Relaxed structures: I41/a BaWO4(001) on Cmc21 BaZnF4(010)

3 cells of BaWO4(001) on 4 of BaZnF4(010), with [100] along [001]; the film is strained by +2.8% and +0.1% in the plane and −1.6% along its normal. The learned potential PET-MAD placed the film on the substrate, for up to three pairs of terminations. DFT then relaxed up to 6 Å on each side of the interface, with the rest of the substrate held and the rest of the film rigid, and the same atoms of each slab alone.

The interface (42 Ba, 96 F, 72 O, 18 W and 24 Zn atoms), relaxed in r2SCAN+rVV10:
252
Lattice="0 5.7647 0 -16.8513 0 0 0 0 53.76" pbc="T T F"
F -14.747 4.337 7.41
F -10.534 4.337 7.41
F -6.321 4.337 7.41
F -2.108 4.337 7.41
F -14.745 1.526 7.838
F -10.532 1.526 7.838
F -6.319 1.526 7.838
F -2.107 1.526 7.838
Ba -12.641 2.943 8.351
Ba -8.428 2.943 8.351
Ba -4.216 2.943 8.351
Ba -0.003 2.943 8.351
Zn -14.745 5.641 8.849
Zn -10.532 5.641 8.849
Zn -6.32 5.641 8.849
Zn -2.107 5.641 8.849
F -12.638 5.594 9.104
F -8.425 5.594 9.104
F -4.212 5.594 9.104
F 0.001 5.594 9.104
F -14.744 3.821 9.935
F -10.531 3.821 9.935
F -6.318 3.821 9.935
F -2.105 3.821 9.935
F -14.744 0.862 10.598
F -10.531 0.862 10.598
F -6.318 0.862 10.598
F -2.105 0.862 10.598
F -12.637 2.649 11.338
F -8.425 2.649 11.338
F -4.212 2.649 11.338
F 0.001 2.649 11.338
Zn -14.745 2.677 11.533
Zn -10.532 2.677 11.533
Zn -6.319 2.677 11.533
Zn -2.106 2.677 11.533
Ba -12.639 5.754 12.314
Ba -8.426 5.754 12.314
Ba -4.213 5.754 12.314
Ba 0 5.754 12.314
F -14.745 4.236 12.703
F -10.532 4.236 12.703
F -6.319 4.236 12.703
F -2.106 4.236 12.703
F -14.745 1.475 13.107
F -10.532 1.475 13.107
F -6.319 1.475 13.107
F -2.106 1.475 13.107
F -12.639 4.358 14.535
F -8.426 4.358 14.535
F -4.213 4.358 14.535
F 0 4.358 14.535
F -12.639 1.354 14.939
F -8.426 1.354 14.939
F -4.213 1.354 14.939
F 0 1.354 14.939
Ba -14.745 2.872 15.328
Ba -10.532 2.872 15.328
Ba -6.319 2.872 15.328
Ba -2.106 2.872 15.328
Zn -12.639 5.557 16.121
Zn -8.426 5.557 16.121
Zn -4.213 5.557 16.121
Zn 0 5.557 16.121
F -14.745 5.519 16.294
F -10.532 5.519 16.294
F -6.319 5.519 16.294
F -2.106 5.519 16.294
F -12.639 3.696 17.003
F -8.426 3.696 17.003
F -4.213 3.696 17.003
F 0 3.696 17.003
F -12.639 0.813 17.802
F -8.426 0.813 17.802
F -4.213 0.813 17.802
F 0 0.813 17.802
F -14.745 2.636 18.511
F -10.532 2.636 18.511
F -6.319 2.636 18.511
F -2.106 2.636 18.511
Zn -12.639 2.674 18.684
Zn -8.426 2.674 18.684
Zn -4.213 2.674 18.684
Zn 0 2.674 18.684
Ba -14.745 5.754 19.477
Ba -10.532 5.754 19.477
Ba -6.319 5.754 19.477
Ba -2.106 5.754 19.477
F -12.639 4.236 19.866
F -8.426 4.236 19.866
F -4.213 4.236 19.866
F 0 4.236 19.866
F -12.639 1.475 20.27
F -8.426 1.475 20.27
F -4.213 1.475 20.27
F 0 1.475 20.27
F -14.745 4.358 21.698
F -10.532 4.358 21.698
F -6.319 4.358 21.698
F -2.106 4.358 21.698
F -14.745 1.354 22.102
F -10.532 1.354 22.102
F -6.319 1.354 22.102
F -2.106 1.354 22.102
Ba -12.621 2.863 22.521
Ba -8.424 2.869 22.488
Ba -4.218 2.878 22.486
Ba -0.006 2.881 22.503
Zn -14.709 5.553 23.223
Zn -10.509 5.559 23.291
Zn -6.329 5.561 23.295
Zn -2.151 5.577 23.292
F -8.401 5.526 23.442
F -4.246 5.576 23.418
F -12.596 5.547 23.465
F -0.058 5.531 23.462
F -14.729 3.746 24.1
F -10.446 3.697 24.142
F -6.262 3.721 24.276
F -2.272 3.807 24.294
F -14.765 0.9 24.807
F -10.465 0.908 24.943
F -6.332 0.845 24.986
F -2.195 0.864 25.012
F -0.032 2.819 25.327
F -12.659 2.624 25.503
F -8.438 2.627 25.848
Zn -14.828 2.696 25.779
F -4.16 2.649 25.929
Zn -10.562 2.723 25.885
Zn -6.306 2.648 25.966
Zn -2.051 2.685 25.968
Ba -16.788 5.562 26.289
Ba -12.735 0.168 26.465
Ba -4.231 5.579 26.589
Ba -8.505 5.751 26.639
F -14.587 4.324 26.741
F -10.735 4.434 26.732
F -6.462 4.217 27.123
F -2.009 4.265 27.166
F -15.129 1.525 27.266
F -1.243 1.657 27.431
F -6.17 1.414 27.508
F -10.813 1.639 27.542
O -3.243 1.077 28.98
O -13.503 0.579 29.111
O -9.673 4.185 29.141
O -4.417 4.342 29.094
O -15.743 4.432 29.088
O -8.325 0.865 29.161
Ba -0.803 2.642 29.82
Ba -11.812 2.557 29.945
Ba -6.316 2.598 29.899
W -14.704 5.454 30.095
W -3.638 5.559 30.12
W -9.084 5.433 30.229
O -2.133 4.868 30.838
O -10.487 0.457 31.04
O -15.871 0.736 30.964
O -13.65 4.445 31.133
O -4.876 0.551 31.169
O -7.787 4.635 31.171
O -2.259 1.892 32.044
O -13.468 1.826 32.102
O -7.901 1.811 32.07
O -16.069 3.345 32.117
O -10.382 3.36 32.071
O -4.737 3.4 32.063
Ba -0.665 5.518 33.021
W -14.753 2.608 33.076
W -9.128 2.601 33.098
W -3.514 2.609 33.094
Ba -12 5.465 33.084
Ba -6.321 5.484 33.143
O -15.51 1.308 34.074
O -9.893 1.308 34.074
O -4.276 1.308 34.074
O -13.988 3.905 34.072
O -8.371 3.905 34.072
O -2.754 3.905 34.072
O -12.705 1.31 35.102
O -7.088 1.31 35.102
O -1.471 1.31 35.102
O -16.797 3.906 35.108
O -11.18 3.906 35.108
O -5.563 3.906 35.108
W -11.943 2.606 36.08
W -6.326 2.606 36.08
W -0.709 2.606 36.08
Ba -14.749 5.488 36.142
Ba -9.132 5.488 36.142
Ba -3.515 5.488 36.142
O -16.298 1.9 37.116
O -10.681 1.9 37.116
O -5.064 1.9 37.116
O -13.208 3.305 37.117
O -7.59 3.305 37.117
O -1.973 3.305 37.117
O -13.206 0.424 38.242
O -7.589 0.424 38.242
O -1.972 0.424 38.242
O -16.295 4.785 38.24
O -10.678 4.785 38.24
O -5.061 4.785 38.24
Ba -14.75 2.606 39.215
Ba -9.133 2.606 39.215
Ba -3.516 2.606 39.215
W -11.94 5.488 39.277
W -6.323 5.488 39.277
W -0.706 5.488 39.277
O -16.797 1.023 40.251
O -11.18 1.023 40.251
O -5.562 1.023 40.251
O -12.701 4.19 40.253
O -7.084 4.19 40.253
O -1.467 4.19 40.253
O -13.989 1.023 41.287
O -8.372 1.023 41.287
O -2.755 1.023 41.287
O -15.513 4.193 41.281
O -9.896 4.193 41.281
O -4.279 4.193 41.281
Ba -11.941 2.606 42.316
Ba -6.324 2.606 42.316
Ba -0.707 2.606 42.316
W -14.751 5.488 42.258
W -9.134 5.488 42.258
W -3.517 5.488 42.258
O -16.024 0.471 43.262
O -10.407 0.471 43.262
O -4.79 0.471 43.262
O -13.477 4.742 43.261
O -7.86 4.742 43.261
O -2.243 4.742 43.261
O -13.446 1.776 44.404
O -7.829 1.776 44.404
O -2.212 1.776 44.404
O -16.046 3.443 44.389
O -10.429 3.443 44.389
O -4.812 3.443 44.389
W -14.75 2.613 45.331
W -9.133 2.613 45.331
W -3.516 2.613 45.331
Ba -11.937 5.49 45.386
Ba -6.32 5.49 45.386
Ba -0.703 5.49 45.386
O -15.568 1.4 46.324
O -9.951 1.4 46.324
O -4.334 1.4 46.324
O -13.943 3.834 46.32
O -8.326 3.834 46.32
O -2.709 3.834 46.32

The strained slab of I41/a BaWO4(001) alone (18 Ba, 72 O and 18 W atoms), relaxed in r2SCAN+rVV10:
108
Lattice="0 5.7647 0 -16.8513 0 0 0 0 30.72" pbc="T T F"
O -13.955 0.951 6.729
O -8.338 0.952 6.729
O -2.72 0.951 6.73
O -15.573 4.302 6.729
O -9.957 4.303 6.729
O -4.339 4.302 6.729
Ba -11.945 2.617 7.66
Ba -6.328 2.617 7.66
Ba -0.711 2.617 7.66
W -14.758 5.504 7.732
W -9.141 5.505 7.732
W -3.523 5.504 7.732
O -16.049 0.575 8.679
O -10.431 0.576 8.68
O -4.814 0.576 8.679
O -13.457 4.663 8.662
O -7.84 4.663 8.661
O -2.223 4.662 8.662
O -13.486 1.866 9.769
O -7.869 1.866 9.769
O -2.252 1.866 9.769
O -16.026 3.365 9.769
O -10.409 3.365 9.769
O -4.792 3.365 9.769
Ba -11.95 5.495 10.736
Ba -6.333 5.495 10.736
Ba -0.716 5.495 10.736
W -14.758 2.613 10.778
W -9.14 2.613 10.778
W -3.523 2.613 10.778
O -15.519 1.315 11.755
O -9.902 1.315 11.755
O -4.285 1.315 11.755
O -13.998 3.912 11.753
O -8.38 3.912 11.753
O -2.763 3.912 11.753
O -12.714 1.317 12.783
O -7.097 1.317 12.783
O -1.48 1.317 12.783
O -16.807 3.913 12.789
O -11.19 3.913 12.789
O -5.573 3.913 12.789
W -11.952 2.612 13.761
W -6.335 2.612 13.761
W -0.718 2.612 13.761
Ba -14.759 5.495 13.824
Ba -9.142 5.495 13.824
Ba -3.525 5.495 13.824
O -16.308 1.907 14.798
O -10.691 1.907 14.798
O -5.073 1.907 14.798
O -13.217 3.312 14.799
O -7.6 3.312 14.799
O -1.983 3.312 14.799
O -13.216 0.431 15.923
O -7.598 0.431 15.923
O -1.981 0.431 15.923
O -16.304 4.791 15.921
O -10.687 4.791 15.921
O -5.07 4.791 15.921
Ba -14.76 2.612 16.897
Ba -9.143 2.612 16.897
Ba -3.526 2.612 16.897
W -11.95 5.495 16.959
W -6.333 5.495 16.959
W -0.716 5.495 16.959
O -16.806 1.03 17.933
O -11.189 1.03 17.933
O -5.572 1.03 17.933
O -12.711 4.197 17.934
O -7.093 4.197 17.934
O -1.476 4.197 17.934
O -13.998 1.03 18.969
O -8.381 1.03 18.969
O -2.764 1.03 18.969
O -15.523 4.199 18.962
O -9.906 4.199 18.962
O -4.289 4.199 18.962
W -14.76 5.495 19.939
W -9.143 5.495 19.939
W -3.526 5.495 19.939
Ba -11.951 2.613 19.998
Ba -6.334 2.613 19.998
Ba -0.717 2.613 19.998
O -16.034 0.477 20.943
O -10.417 0.477 20.943
O -4.8 0.477 20.943
O -13.486 4.748 20.942
O -7.869 4.748 20.942
O -2.252 4.748 20.942
O -13.455 1.783 22.086
O -7.838 1.783 22.086
O -2.221 1.783 22.086
O -16.056 3.45 22.07
O -10.439 3.45 22.07
O -4.822 3.45 22.07
W -14.76 2.619 23.013
W -9.143 2.619 23.013
W -3.525 2.619 23.013
Ba -11.946 5.497 23.068
Ba -6.329 5.497 23.068
Ba -0.712 5.497 23.068
O -15.577 1.407 24.005
O -9.96 1.407 24.005
O -4.343 1.407 24.005
O -13.952 3.841 24.002
O -8.335 3.841 24.002
O -2.718 3.841 24.002
